Relaxed structures from a DFT study of S on Ge's site in free-standing monolayer GeS (puckered)

They can include metastable forms and reference structures, such as a clean host or a free molecule. Learned potentials proposed many of the starting structures, and made any amorphous part.

A slab (Ge49S51, charge +2), relaxed in HSE06:
100
Lattice="17.7165 0 0 0 23.2662 0 0 0 19" pbc="T T F"
S 5.405 21.536 7.765
S 15.858 21.534 7.762
Ge 7.199 23.207 7.802
Ge 14.061 23.203 7.795
Ge 10.629 23.237 7.912
Ge 3.552 18.354 8.077
Ge 17.708 18.355 8.079
Ge 10.629 4.789 8.234
S 1.772 3.066 8.264
Ge 6.981 4.586 8.341
Ge 14.278 4.589 8.336
Ge 17.618 4.64 8.348
Ge 7.115 18.515 8.32
Ge 14.147 18.516 8.321
S 8.911 21.6 8.282
S 12.348 21.599 8.282
S 1.773 21.691 8.346
S 8.862 3.104 8.372
S 12.397 3.105 8.367
Ge 3.644 4.637 8.35
Ge 10.631 18.585 8.437
Ge 0.109 0.166 8.477
Ge 3.437 0.166 8.483
Ge 0.009 9.196 8.532
Ge 3.535 9.195 8.534
Ge 7.072 9.203 8.537
Ge 10.63 9.169 8.521
Ge 14.188 9.203 8.535
Ge 3.553 13.805 8.516
Ge 17.709 13.805 8.516
S 5.236 2.85 8.628
S 16.024 2.853 8.621
Ge 7.106 13.829 8.572
Ge 10.63 13.842 8.603
Ge 14.154 13.829 8.571
S 1.772 16.869 8.668
S 5.363 16.915 8.691
S 15.898 16.915 8.694
S 1.772 7.567 8.806
S 5.306 7.588 8.818
S 8.834 7.56 8.783
S 12.426 7.56 8.782
S 15.954 7.588 8.816
S 1.772 12.234 8.889
S 5.329 12.239 8.908
S 8.873 12.243 8.942
S 12.388 12.243 8.941
S 15.931 12.239 8.906
S 8.847 17.031 8.939
S 12.415 17.033 8.94
S 1.772 1.698 9.814
Ge 5.191 20.978 9.873
Ge 16.071 20.982 9.872
S 7.23 0.582 10.16
S 14.032 0.583 10.151
S 10.631 0.69 10.222
S 3.581 19.454 10.284
S 17.678 19.456 10.286
Ge 8.882 2.273 10.605
Ge 12.381 2.274 10.6
S 10.63 5.171 10.606
S 10.63 19.579 10.611
S 6.945 19.774 10.578
S 14.317 19.777 10.576
S 0.015 5.124 10.663
S 3.528 5.124 10.665
S 7.065 5.139 10.675
S 14.195 5.138 10.671
Ge 1.773 21.102 10.652
Ge 8.903 21.299 10.677
Ge 12.357 21.3 10.678
S 17.046 22.833 10.749
Ge 5.395 1.899 10.828
Ge 15.866 1.901 10.82
S 10.63 9.821 10.842
S 0.006 9.871 10.847
S 3.538 9.871 10.848
S 0.002 14.654 10.795
S 3.542 14.655 10.795
S 4.216 22.828 10.753
S 7.085 9.854 10.857
S 14.175 9.854 10.855
S 7.07 14.645 10.859
S 14.191 14.644 10.859
S 10.631 14.657 10.899
Ge 8.846 6.752 11.046
Ge 12.415 6.752 11.045
Ge 1.772 16.245 11.033
Ge 1.771 6.738 11.063
Ge 5.29 6.738 11.074
Ge 15.97 6.737 11.071
Ge 5.307 16.262 11.054
Ge 15.954 16.261 11.057
Ge 8.87 11.43 11.222
Ge 12.391 11.43 11.221
Ge 1.772 11.474 11.19
Ge 5.315 11.461 11.202
Ge 15.945 11.461 11.201
Ge 8.842 16.227 11.237
Ge 12.419 16.227 11.238

A slab (Ge49S51, charge +1, net moment 1 μB), relaxed in HSE06:
100
Lattice="17.7165 0 0 0 23.2662 0 0 0 19" pbc="T T F"
S 5.446 21.499 7.75
Ge 7.206 23.183 7.824
Ge 3.485 18.428 8.129
Ge 10.693 23.233 8.053
Ge 14.083 23.224 8.107
S 15.859 21.573 8.212
Ge 7.074 18.55 8.304
Ge 17.647 18.537 8.312
S 8.947 21.604 8.313
S 1.856 3.163 8.352
Ge 7.06 4.626 8.377
Ge 3.705 4.739 8.372
Ge 10.714 4.755 8.36
Ge 10.579 18.529 8.383
Ge 14.098 18.521 8.362
S 12.379 21.579 8.439
Ge 17.635 0.045 8.538
S 8.921 3.112 8.457
Ge 14.321 4.572 8.502
Ge 17.628 4.646 8.489
Ge 3.532 13.853 8.541
S 1.693 21.698 8.484
Ge 3.303 0.264 8.558
S 5.282 2.934 8.614
S 12.454 3.071 8.582
Ge 0.011 9.244 8.618
Ge 10.657 9.233 8.599
Ge 3.548 9.251 8.594
Ge 7.106 9.264 8.595
Ge 14.207 9.251 8.631
Ge 7.084 13.864 8.571
Ge 10.614 13.888 8.612
Ge 14.157 13.89 8.6
Ge 17.704 13.874 8.572
S 1.712 16.958 8.739
S 5.31 16.959 8.671
S 15.899 16.954 8.745
S 16.045 2.882 8.839
S 12.343 16.936 8.804
S 1.785 7.626 8.878
S 8.868 7.625 8.854
S 12.442 7.628 8.888
S 15.969 7.636 8.927
S 5.336 7.659 8.872
S 1.761 12.281 8.927
S 5.308 12.275 8.915
S 8.855 12.28 8.947
S 8.784 16.991 8.863
S 12.387 12.299 8.96
S 15.934 12.296 8.954
S 2.026 1.849 9.927
Ge 5.172 21.007 9.856
S 7.223 0.584 10.175
S 3.569 19.489 10.329
S 10.638 0.666 10.364
S 14.062 0.553 10.459
Ge 15.92 21.06 10.45
S 10.538 19.439 10.595
S 14.12 19.419 10.614
S 17.633 19.477 10.561
S 6.92 19.765 10.566
Ge 8.878 2.241 10.677
S 3.579 5.195 10.704
S 7.1 5.189 10.713
S 10.655 5.223 10.716
Ge 8.896 21.236 10.685
Ge 5.361 1.918 10.8
Ge 12.389 2.231 10.82
S 0.058 5.193 10.791
S 14.212 5.216 10.815
S 3.53 14.704 10.806
S 7.036 14.682 10.846
S 17.707 14.709 10.843
Ge 12.339 21.032 10.804
Ge 1.726 21.117 10.779
S 4.219 22.859 10.754
S 0.013 9.948 10.922
S 3.546 9.938 10.902
S 7.092 9.934 10.906
S 10.633 9.921 10.908
S 14.18 9.947 10.934
S 10.594 14.691 10.893
S 14.157 14.708 10.87
S 17.3 23.164 10.894
Ge 5.287 16.32 11.026
Ge 15.92 1.914 11.083
Ge 1.826 6.801 11.134
Ge 5.337 6.791 11.12
Ge 8.865 6.797 11.11
Ge 12.427 6.816 11.15
Ge 1.76 16.303 11.074
Ge 12.37 16.312 11.131
Ge 15.926 16.327 11.084
Ge 15.999 6.799 11.187
Ge 5.317 11.539 11.217
Ge 8.864 11.529 11.238
Ge 1.783 11.55 11.229
Ge 15.955 11.552 11.249
Ge 8.809 16.273 11.173
Ge 12.393 11.537 11.25

A slab (Ge49S51, charge +1, net moment 1 μB), relaxed in HSE06:
100
Lattice="17.7165 0 0 0 23.2662 0 0 0 19" pbc="T T F"
Ge 3.481 23.094 7.956
Ge 7.023 23.24 8.104
Ge 10.528 23.227 8.126
Ge 14.026 23.239 8.112
Ge 7.207 4.775 8.198
Ge 3.664 4.893 8.205
Ge 3.526 18.474 8.231
Ge 7.049 18.462 8.193
Ge 10.587 18.513 8.218
Ge 17.696 18.532 8.24
S 15.868 21.593 8.176
Ge 10.725 4.654 8.269
Ge 3.547 9.292 8.343
Ge 7.163 9.309 8.334
Ge 3.529 13.859 8.342
Ge 7.099 13.865 8.335
Ge 14.134 18.562 8.256
S 1.943 3.124 8.405
S 5.383 3.204 8.383
Ge 14.309 4.455 8.402
Ge 17.633 4.553 8.396
Ge 10.722 9.247 8.363
Ge 14.227 9.205 8.391
Ge 17.702 9.239 8.38
Ge 10.66 13.879 8.351
Ge 14.186 13.877 8.361
Ge 17.706 13.863 8.359
S 8.763 21.624 8.446
S 12.294 21.6 8.408
S 8.905 3.083 8.469
S 1.754 21.549 8.469
S 5.256 21.628 8.475
Ge 17.692 23.212 8.463
S 12.442 2.96 8.572
S 1.781 7.649 8.637
S 5.364 7.709 8.598
S 8.924 7.67 8.634
S 1.72 16.934 8.626
S 5.288 16.863 8.563
S 8.832 16.898 8.579
S 12.386 16.957 8.619
S 15.92 16.984 8.63
S 12.465 7.599 8.678
S 15.982 7.583 8.709
S 1.76 12.26 8.686
S 5.315 12.267 8.663
S 8.889 12.276 8.669
S 12.427 12.279 8.697
S 15.944 12.27 8.703
S 16.054 2.782 8.793
S 3.531 0.851 10.234
S 1.964 2.184 10.251
S 10.532 0.65 10.439
S 7.015 0.764 10.379
Ge 15.954 21.045 10.417
S 14.024 0.477 10.474
S 7.138 5.343 10.535
S 3.613 5.364 10.522
S 3.541 19.234 10.509
S 7.036 19.286 10.472
S 10.559 19.326 10.482
S 14.133 19.424 10.531
S 17.671 19.457 10.533
S 10.675 5.273 10.59
S 7.121 9.958 10.645
S 3.525 14.62 10.632
S 7.082 14.609 10.623
S 10.631 14.644 10.638
S 17.696 14.631 10.647
S 14.169 14.659 10.648
Ge 8.83 2.321 10.747
Ge 5.349 2.461 10.655
S 0.08 5.228 10.653
S 14.225 5.209 10.675
S 0.014 9.935 10.681
S 3.561 9.94 10.653
S 10.67 9.945 10.666
S 14.2 9.93 10.687
Ge 12.294 20.982 10.746
Ge 12.339 2.175 10.835
Ge 1.849 20.936 10.792
Ge 5.276 20.856 10.792
Ge 8.782 20.919 10.761
S 17.339 23.143 10.813
Ge 1.811 6.918 10.915
Ge 8.928 6.917 10.917
Ge 5.385 6.973 10.882
Ge 1.756 16.218 10.939
Ge 5.309 16.223 10.89
Ge 8.841 16.235 10.902
Ge 12.39 16.26 10.932
Ge 15.937 16.252 10.941
Ge 15.906 1.835 11.044
Ge 12.459 6.847 10.961
Ge 15.992 6.819 10.989
Ge 1.782 11.545 10.984
Ge 12.436 11.547 10.994
Ge 15.958 11.542 11.002
Ge 5.334 11.556 10.962
Ge 8.899 11.561 10.968

A slab (Ge49S51), relaxed in HSE06:
100
Lattice="17.7165 0 0 0 23.2662 0 0 0 19" pbc="T T F"
S 1.772 3.212 7.934
Ge 3.565 4.648 7.964
Ge 17.696 4.647 7.964
Ge 7.04 4.455 8.206
Ge 14.221 4.455 8.206
Ge 3.56 9.24 8.151
Ge 7.104 9.216 8.209
Ge 10.63 9.156 8.223
Ge 14.156 9.216 8.209
Ge 17.701 9.24 8.151
Ge 3.553 13.896 8.227
Ge 7.106 13.888 8.245
Ge 14.154 13.888 8.245
Ge 17.707 13.897 8.227
Ge 10.63 4.51 8.252
Ge 10.63 13.888 8.251
Ge 3.556 18.551 8.324
Ge 7.085 18.587 8.335
Ge 14.175 18.587 8.335
Ge 17.704 18.551 8.324
Ge 7.058 0.025 8.433
Ge 10.63 -0.002 8.436
Ge 14.202 0.025 8.433
S 1.772 7.64 8.408
Ge 10.63 18.623 8.363
Ge 0.088 23.215 8.396
Ge 3.456 23.215 8.396
S 5.241 2.864 8.493
S 16.019 2.864 8.493
S 5.327 7.638 8.481
S 8.846 7.562 8.521
S 12.414 7.562 8.521
S 15.933 7.638 8.482
S 1.772 12.296 8.504
S 5.328 12.288 8.517
S 8.87 12.275 8.544
S 12.39 12.275 8.544
S 15.933 12.288 8.517
S 8.855 2.903 8.604
S 12.405 2.903 8.604
S 5.334 16.949 8.6
S 15.927 16.949 8.601
S 1.772 16.951 8.59
S 8.866 17 8.622
S 12.394 17 8.622
S 1.772 21.519 8.688
S 8.834 21.673 8.746
S 12.425 21.673 8.746
S 5.271 21.698 8.767
S 15.989 21.698 8.766
S 0.038 5.278 10.349
S 3.505 5.278 10.349
S 7.03 5.233 10.483
S 14.23 5.233 10.483
S 10.63 5.263 10.53
S 0.005 9.939 10.459
S 3.539 9.939 10.459
S 7.09 9.932 10.505
S 10.63 9.899 10.51
S 14.17 9.932 10.505
S 3.548 14.585 10.533
S 7.099 14.589 10.547
S 10.63 14.609 10.55
S 14.161 14.589 10.547
S 17.712 14.585 10.533
S 3.556 19.202 10.643
S 17.704 19.202 10.643
S 7.082 19.273 10.646
S 14.178 19.273 10.646
S 10.63 0.723 10.722
S 7.006 0.786 10.714
S 14.254 0.785 10.714
Ge 1.772 6.877 10.707
S 10.63 19.303 10.674
S 0.105 0.542 10.776
S 3.438 0.542 10.775
Ge 5.232 2.441 10.814
Ge 16.028 2.44 10.815
Ge 8.815 6.844 10.806
Ge 12.446 6.844 10.806
Ge 5.243 6.855 10.763
Ge 16.018 6.854 10.763
Ge 1.772 11.539 10.79
Ge 5.309 11.532 10.803
Ge 8.868 11.518 10.829
Ge 12.393 11.518 10.829
Ge 15.952 11.532 10.803
Ge 8.85 2.361 10.941
Ge 12.41 2.361 10.941
Ge 1.772 16.176 10.871
Ge 5.321 16.18 10.879
Ge 8.858 16.199 10.894
Ge 12.402 16.199 10.894
Ge 15.939 16.18 10.879
Ge 1.772 20.776 10.98
Ge 5.296 20.82 11.027
Ge 15.964 20.82 11.027
Ge 8.844 20.893 11.006
Ge 12.416 20.893 11.006
S 1.772 1.746 11.066

A slab (Ge49S51), relaxed in HSE06:
100
Lattice="17.7165 0 0 0 23.2662 0 0 0 19" pbc="T T F"
Ge 7.242 4.736 8.046
Ge 3.708 4.897 8.031
Ge 3.401 23.078 7.971
Ge 10.768 4.613 8.124
Ge 14.233 9.23 8.143
Ge 3.558 9.318 8.092
Ge 7.18 9.341 8.088
Ge 10.731 9.273 8.116
Ge 17.704 9.264 8.13
Ge 3.522 13.897 8.124
Ge 7.081 13.881 8.101
Ge 10.632 13.913 8.11
Ge 14.18 13.942 8.136
Ge 17.705 13.929 8.148
Ge 7.015 18.485 8.084
Ge 10.549 18.485 8.067
Ge 14.09 18.546 8.132
Ge 14.09 23.107 8.137
Ge 7.014 23.233 8.07
Ge 10.57 23.178 8.097
Ge 3.507 18.528 8.166
Ge 17.673 18.619 8.224
S 1.991 3.162 8.326
S 5.407 3.191 8.276
Ge 14.333 4.442 8.27
Ge 17.646 4.55 8.255
S 8.938 3.058 8.37
S 12.472 7.632 8.449
S 1.79 7.681 8.393
S 5.384 7.745 8.352
S 8.936 7.7 8.397
S 1.753 12.296 8.432
S 5.3 12.278 8.4
S 8.869 12.283 8.394
S 12.421 12.323 8.422
S 15.943 12.322 8.447
S 5.263 16.882 8.415
S 8.775 16.883 8.396
S 12.318 16.882 8.37
S 12.287 21.53 8.406
S 15.829 21.47 8.422
S 8.755 21.613 8.391
S 12.473 2.946 8.491
S 15.989 7.613 8.476
S 1.719 16.967 8.48
S 15.92 16.984 8.461
S 1.718 21.52 8.51
S 5.223 21.652 8.469
Ge 17.597 23.158 8.508
S 16.075 2.829 8.733
S 3.53 0.908 10.218
S 2.077 2.368 10.23
S 7.042 0.782 10.328
S 3.645 5.46 10.33
S 10.557 0.647 10.391
S 10.695 5.338 10.414
S 7.162 5.407 10.352
S 0.012 9.977 10.423
S 3.559 9.971 10.397
S 7.124 9.993 10.394
S 10.675 9.995 10.407
S 14.201 9.983 10.426
S 3.516 14.592 10.424
S 7.058 14.559 10.402
S 10.594 14.6 10.406
S 17.689 14.633 10.443
S 14.144 14.659 10.427
S 7.015 19.249 10.379
S 10.506 19.213 10.358
S 14.039 19.174 10.405
S 14.045 0.503 10.457
S 0.104 5.324 10.487
S 14.236 5.296 10.514
S 3.537 19.199 10.465
S 17.667 19.324 10.534
Ge 5.37 2.48 10.565
Ge 5.417 7.056 10.649
Ge 8.874 2.324 10.659
Ge 12.471 6.925 10.749
Ge 1.834 7.012 10.688
Ge 8.951 6.982 10.691
Ge 1.782 11.582 10.721
Ge 5.332 11.587 10.696
Ge 8.896 11.605 10.694
Ge 12.435 11.605 10.717
Ge 15.96 11.593 10.735
Ge 5.297 16.181 10.713
Ge 8.812 16.185 10.701
Ge 12.346 16.257 10.682
Ge 15.914 16.262 10.746
Ge 8.785 20.847 10.678
Ge 12.307 20.779 10.705
S 17.472 0.062 10.818
Ge 12.381 2.176 10.769
Ge 16.003 6.906 10.778
Ge 1.753 16.215 10.759
Ge 5.258 20.816 10.756
Ge 1.771 20.852 10.811
Ge 15.832 20.944 10.764
Ge 15.97 1.847 11.029

A slab (Ge49S51, charge -1, net moment 1 μB), relaxed in HSE06:
100
Lattice="17.7165 0 0 0 23.2662 0 0 0 19" pbc="T T F"
S 1.757 3.339 7.956
Ge 3.741 4.75 8.22
Ge 17.502 4.774 8.203
Ge 7.097 23.032 8.236
Ge 14.153 23.045 8.221
Ge 7.033 4.509 8.304
Ge 14.187 4.532 8.282
Ge 10.611 4.587 8.262
Ge 10.623 23.068 8.256
Ge 3.547 9.313 8.383
Ge 7.085 9.312 8.401
Ge 10.616 9.297 8.384
Ge 14.153 9.317 8.398
Ge 17.699 9.315 8.38
Ge 14.179 13.93 8.449
Ge 10.63 18.436 8.358
Ge 7.101 18.527 8.412
Ge 14.157 18.519 8.403
Ge -0.001 18.603 8.45
S 12.38 2.974 8.538
Ge 0 13.942 8.46
Ge 3.532 13.947 8.463
Ge 7.068 13.94 8.454
Ge 10.625 13.933 8.454
Ge 3.537 18.616 8.462
S 15.886 21.451 8.539
Ge -0.001 23.261 8.53
Ge 3.537 0.005 8.585
S 8.852 2.966 8.551
S 15.99 2.968 8.612
S 1.764 7.698 8.61
S 8.844 7.687 8.647
S 12.392 7.691 8.642
S 5.372 21.436 8.561
S 8.888 21.459 8.602
S 12.37 21.468 8.592
S 5.239 2.942 8.657
S 5.314 7.704 8.66
S 15.927 7.709 8.651
S 1.767 12.326 8.745
S 5.296 12.325 8.744
S 8.84 12.325 8.733
S 12.406 12.317 8.73
S 15.953 12.318 8.739
S 8.856 16.844 8.687
S 12.407 16.845 8.691
S 15.962 16.95 8.726
S 5.288 16.962 8.733
S 1.767 21.617 8.694
S 1.77 16.988 8.771
S 1.774 2.022 9.522
S 7.145 0.584 10.509
S 10.628 0.606 10.522
S 14.112 0.603 10.49
S 0.01 5.293 10.511
S 3.506 5.291 10.522
S 7.072 5.29 10.585
S 10.618 5.297 10.562
S 14.163 5.296 10.569
S 10.635 19.172 10.638
S 3.531 9.967 10.692
S 7.078 9.978 10.705
S 10.62 9.982 10.688
S 14.165 9.975 10.703
S 17.715 9.966 10.689
S 0.001 14.646 10.748
S 7.065 14.637 10.743
S 10.628 14.598 10.748
S 14.187 14.625 10.739
S 7.126 19.197 10.684
S 14.141 19.215 10.673
S 17.692 19.35 10.714
S 3.553 19.36 10.731
S 17.518 0.362 10.83
Ge 8.858 2.19 10.832
Ge 12.389 2.2 10.819
S 3.533 14.651 10.751
Ge 15.893 20.967 10.849
S 3.741 0.296 10.89
Ge 15.953 2.096 10.943
Ge 1.759 6.904 10.871
Ge 5.291 6.867 10.92
Ge 8.844 6.885 10.913
Ge 12.391 6.888 10.907
Ge 15.945 6.872 10.91
Ge 8.88 20.794 10.917
Ge 12.378 20.807 10.907
Ge 5.366 20.972 10.874
Ge 5.286 2.045 10.992
Ge 1.764 11.574 11.019
Ge 5.301 11.577 11.019
Ge 8.851 11.588 11.012
Ge 12.392 11.587 11.01
Ge 15.944 11.574 11.015
Ge 8.859 16.24 10.994
Ge 12.399 16.23 10.997
Ge 1.765 16.271 11.044
Ge 5.307 16.274 11.021
Ge 15.943 16.264 11.016
Ge 1.762 20.984 10.988

A slab (Ge49S51, charge -1, net moment 1 μB), relaxed in HSE06:
100
Lattice="17.7165 0 0 0 23.2662 0 0 0 19" pbc="T T F"
Ge 3.55 9.278 8.049
Ge 17.698 9.265 8.045
Ge 0.003 13.942 8.011
Ge 3.542 13.931 8.022
Ge 7.086 13.924 8.013
Ge 10.627 13.941 8
Ge 14.175 13.95 7.999
Ge 10.609 18.548 8.003
Ge 7.062 18.566 8.042
Ge 14.155 18.572 8.008
Ge 14.159 23.109 8.018
Ge 3.563 4.653 8.131
Ge 10.651 9.225 8.053
Ge 14.18 9.237 8.051
Ge 7.127 9.276 8.056
Ge 0.006 18.617 8.061
Ge 3.549 18.597 8.092
Ge 10.625 23.143 8.052
Ge 7.116 0.005 8.24
Ge 7.063 4.536 8.227
Ge 14.259 4.505 8.17
Ge 0.017 4.551 8.205
Ge 10.639 4.554 8.155
Ge 17.679 23.196 8.235
S 1.771 12.324 8.314
S 5.312 12.315 8.312
S 8.863 12.321 8.302
S 12.405 12.34 8.297
S 15.945 12.338 8.303
S 5.304 16.946 8.332
S 8.821 16.944 8.298
S 12.379 16.923 8.261
S 1.775 16.984 8.338
S 15.961 16.979 8.294
S 8.845 21.547 8.334
S 12.372 21.508 8.295
S 15.903 21.473 8.264
Ge 3.507 23.261 8.311
S 12.427 2.962 8.442
S 8.871 7.644 8.398
S 12.421 7.632 8.392
S 1.766 7.685 8.375
S 5.346 7.702 8.379
S 15.949 7.655 8.4
S 1.802 21.582 8.434
S 16.018 2.918 8.545
S 8.861 2.971 8.516
S 1.835 3.124 8.497
S 5.287 21.677 8.506
S 5.244 3.004 8.631
S 14.147 0.507 10.32
S 3.545 10.024 10.331
S 7.106 10.035 10.334
S 10.646 10.023 10.32
S 14.174 10.033 10.32
S 17.71 10.033 10.323
S 3.537 14.633 10.315
S 7.083 14.618 10.306
S 10.623 14.645 10.289
S 14.172 14.664 10.285
S 17.712 14.651 10.298
S 7.089 19.245 10.343
S 10.61 19.205 10.296
S 14.149 19.208 10.292
S 10.682 0.547 10.353
S 10.654 5.335 10.429
S 14.198 5.325 10.435
S 3.56 5.504 10.405
S 3.549 19.225 10.394
S 17.695 19.281 10.358
S 17.637 0.323 10.497
S 7.203 0.561 10.505
S 0.019 5.401 10.46
S 7.09 5.388 10.473
Ge 1.768 11.633 10.611
Ge 5.322 11.631 10.611
Ge 8.881 11.638 10.602
Ge 12.407 11.639 10.595
Ge 15.94 11.643 10.6
Ge 5.316 16.233 10.615
Ge 8.847 16.241 10.591
Ge 1.768 16.253 10.615
Ge 12.391 16.276 10.559
Ge 15.942 16.277 10.581
Ge 12.39 20.805 10.593
Ge 8.873 20.868 10.618
Ge 15.91 20.93 10.582
S 3.616 0.484 10.72
Ge 12.445 2.122 10.697
Ge 12.433 6.928 10.698
Ge 1.757 7.049 10.695
Ge 8.897 6.958 10.708
Ge 15.941 6.962 10.714
Ge 5.348 7.058 10.695
Ge 5.323 20.808 10.744
Ge 1.757 20.862 10.708
Ge 16.036 1.963 10.808
Ge 8.914 2.12 10.787
S 2.669 2.288 11.001
Ge 5.123 2.388 10.958

A slab (Ge49S51, charge -2), relaxed in HSE06:
100
Lattice="17.7165 0 0 0 23.2662 0 0 0 19" pbc="T T F"
S 1.773 3.3 7.924
Ge 3.768 4.702 8.14
Ge 17.493 4.699 8.145
Ge 7.042 4.461 8.3
Ge 14.219 4.46 8.305
Ge 10.631 4.555 8.267
Ge 3.556 9.306 8.278
Ge 7.093 9.315 8.305
Ge 10.63 9.3 8.294
Ge 14.168 9.314 8.307
Ge 17.705 9.305 8.279
Ge 10.632 18.387 8.325
Ge 7.118 22.965 8.289
Ge 14.141 22.975 8.3
Ge 0.016 13.975 8.372
Ge 3.528 13.977 8.371
Ge 7.059 13.971 8.354
Ge 10.631 13.971 8.36
Ge 14.203 13.967 8.355
Ge 14.15 18.546 8.424
Ge 7.112 18.553 8.425
Ge 10.63 23.004 8.364
S 1.772 7.695 8.515
Ge 0.001 18.719 8.514
Ge 3.54 18.725 8.512
S 8.876 2.945 8.587
S 12.385 2.945 8.591
S 5.327 7.707 8.571
S 8.856 7.696 8.575
S 12.405 7.696 8.576
S 15.935 7.705 8.573
S 1.773 12.341 8.628
S 5.286 12.344 8.622
S 8.831 12.348 8.599
S 12.429 12.345 8.599
S 15.975 12.341 8.623
S 8.855 16.791 8.595
S 12.409 16.79 8.599
S 5.421 21.399 8.608
S 15.842 21.41 8.621
Ge 3.458 0.18 8.747
S 5.249 2.913 8.69
S 16.01 2.913 8.7
S 5.263 17.009 8.677
S 15.997 17.002 8.68
S 8.906 21.407 8.704
S 12.357 21.411 8.704
Ge 0.061 0.164 8.755
S 1.771 17.081 8.776
S 1.765 21.699 8.78
S 1.777 2.024 9.528
S 0.031 5.305 10.443
S 3.515 5.305 10.439
S 10.63 5.339 10.544
S 7.178 0.584 10.559
S 10.629 0.596 10.616
S 14.078 0.585 10.57
S 7.083 5.324 10.554
S 14.177 5.326 10.558
S 0.01 9.981 10.578
S 3.536 9.982 10.576
S 7.082 10.008 10.594
S 10.63 10.031 10.578
S 14.179 10.007 10.596
S 7.047 14.63 10.644
S 14.214 14.623 10.646
S 10.632 19.033 10.633
S 0.016 14.648 10.659
S 10.631 14.552 10.655
S 3.529 14.651 10.657
S 7.152 19.05 10.711
S 14.112 19.055 10.709
Ge 1.774 6.912 10.781
Ge 5.283 6.887 10.837
Ge 15.979 6.888 10.84
S 3.57 19.405 10.788
S 17.688 19.398 10.79
Ge 8.871 2.188 10.877
Ge 12.384 2.19 10.881
Ge 8.849 6.926 10.851
Ge 12.409 6.927 10.853
Ge 1.773 11.59 10.896
Ge 5.298 11.602 10.893
Ge 8.85 11.637 10.877
Ge 12.41 11.636 10.877
Ge 15.964 11.6 10.894
Ge 8.861 16.222 10.897
Ge 12.401 16.215 10.901
Ge 5.302 16.283 10.941
Ge 15.958 16.276 10.945
Ge 5.404 21.023 10.911
Ge 15.853 21.011 10.923
S 3.837 0.175 11.043
Ge 1.772 16.272 11.002
Ge 8.879 20.635 10.988
Ge 12.381 20.638 10.987
S 17.422 0.185 11.055
Ge 5.307 1.993 11.065
Ge 15.95 1.996 11.076
Ge 1.77 21.035 11.051

A slab (Ge49S51, charge +2), relaxed in rev-vdW-DF2:
100
Lattice="18.3517 0 0 0 21.881 0 0 0 19" pbc="T T F"
S 16.453 20.201 7.847
Ge 7.427 0.041 7.924
Ge 14.599 0.038 7.923
S 5.57 20.208 7.85
Ge 11.012 0.044 8.008
S 1.832 2.942 8.14
Ge 0.001 17.334 8.056
Ge 3.671 17.332 8.058
Ge 3.765 4.525 8.224
Ge 18.254 4.522 8.225
Ge 11.013 4.551 8.211
S 9.187 2.853 8.343
S 12.838 2.852 8.345
Ge 7.281 4.403 8.281
Ge 14.744 4.4 8.282
Ge 7.362 17.504 8.28
Ge 14.66 17.505 8.278
S 9.205 20.27 8.325
S 12.818 20.268 8.324
Ge 3.674 8.783 8.423
Ge 18.346 8.784 8.424
Ge 3.691 13.068 8.411
Ge 18.331 13.068 8.41
Ge 11.011 17.564 8.399
S 1.839 20.281 8.391
Ge 0.137 0.19 8.524
Ge 3.539 0.19 8.525
S 5.42 2.689 8.469
S 16.603 2.686 8.476
Ge 11.011 8.699 8.472
Ge 7.342 8.772 8.458
Ge 14.68 8.775 8.459
Ge 7.384 13.087 8.474
Ge 11.011 13.114 8.532
Ge 14.638 13.088 8.473
S 1.836 15.761 8.505
S 5.55 15.833 8.544
S 16.473 15.835 8.542
S 1.834 7.14 8.623
S 5.512 7.146 8.666
S 9.14 7.066 8.663
S 12.883 7.068 8.662
S 16.509 7.149 8.668
S 1.835 11.469 8.706
S 5.536 11.47 8.74
S 16.486 11.471 8.74
S 9.216 11.465 8.8
S 12.806 11.466 8.8
S 9.162 15.955 8.795
S 12.86 15.955 8.794
S 1.836 1.712 9.839
Ge 5.349 19.689 10.001
Ge 16.675 19.687 9.998
S 7.438 0.57 10.311
S 14.585 0.567 10.312
S 11.012 0.585 10.376
S 3.705 18.141 10.4
S 18.319 18.142 10.4
S 0.028 4.835 10.591
S 3.642 4.836 10.59
S 11.012 4.846 10.627
S 7.162 18.473 10.645
S 14.862 18.474 10.644
Ge 9.203 2.246 10.674
Ge 12.822 2.244 10.676
S 7.287 4.782 10.678
S 14.735 4.784 10.679
S 11.011 18.322 10.687
Ge 1.838 19.83 10.739
Ge 9.209 20.045 10.744
Ge 12.815 20.046 10.743
Ge 5.575 2.038 10.784
Ge 16.45 2.031 10.791
S 7.344 9.242 10.841
S 14.678 9.244 10.841
S 0.003 9.268 10.804
S 3.667 9.266 10.803
S -0.001 13.718 10.766
S 3.671 13.717 10.767
S 7.337 13.707 10.828
S 14.685 13.709 10.828
S 17.703 21.543 10.849
S 11.011 9.178 10.853
S 11.011 13.749 10.903
Ge 1.836 15.328 10.914
S 4.32 21.543 10.852
Ge 5.459 6.449 10.996
Ge 9.143 6.439 10.998
Ge 12.88 6.441 10.997
Ge 16.563 6.449 10.998
Ge 1.835 6.478 10.955
Ge 5.508 15.353 10.96
Ge 16.514 15.355 10.958
Ge 1.836 10.9 11.078
Ge 5.509 10.884 11.106
Ge 16.513 10.886 11.106
Ge 12.865 15.346 11.15
Ge 9.193 10.838 11.153
Ge 12.828 10.839 11.153
Ge 9.157 15.346 11.15
